Relaxed crystal structures

YbAg2 (Imma), relaxed in r2SCAN:
{"group": "Imma", "cell": {"a": 4.655, "b": 7.063, "c": 8.117}, "sites": [["Yb", "4e", 0, 0.25, 0.0434], ["Ag", "8h", 0, 0.0455, 0.663]]}

LiAg2 (P6/mmm), relaxed in r2SCAN:
{"group": "P6/mmm", "cell": {"a": 4.687, "c": 2.76}, "sites": [["Li", "1a", 0, 0, 0], ["Ag", "2d", "1/3", "2/3", 0.5]]}

Li2Ag (P6/mmm), relaxed in r2SCAN:
{"group": "P6/mmm", "cell": {"a": 4.472, "c": 2.792}, "sites": [["Li", "2c", "1/3", "2/3", 0], ["Ag", "1b", 0, 0, 0.5]]}
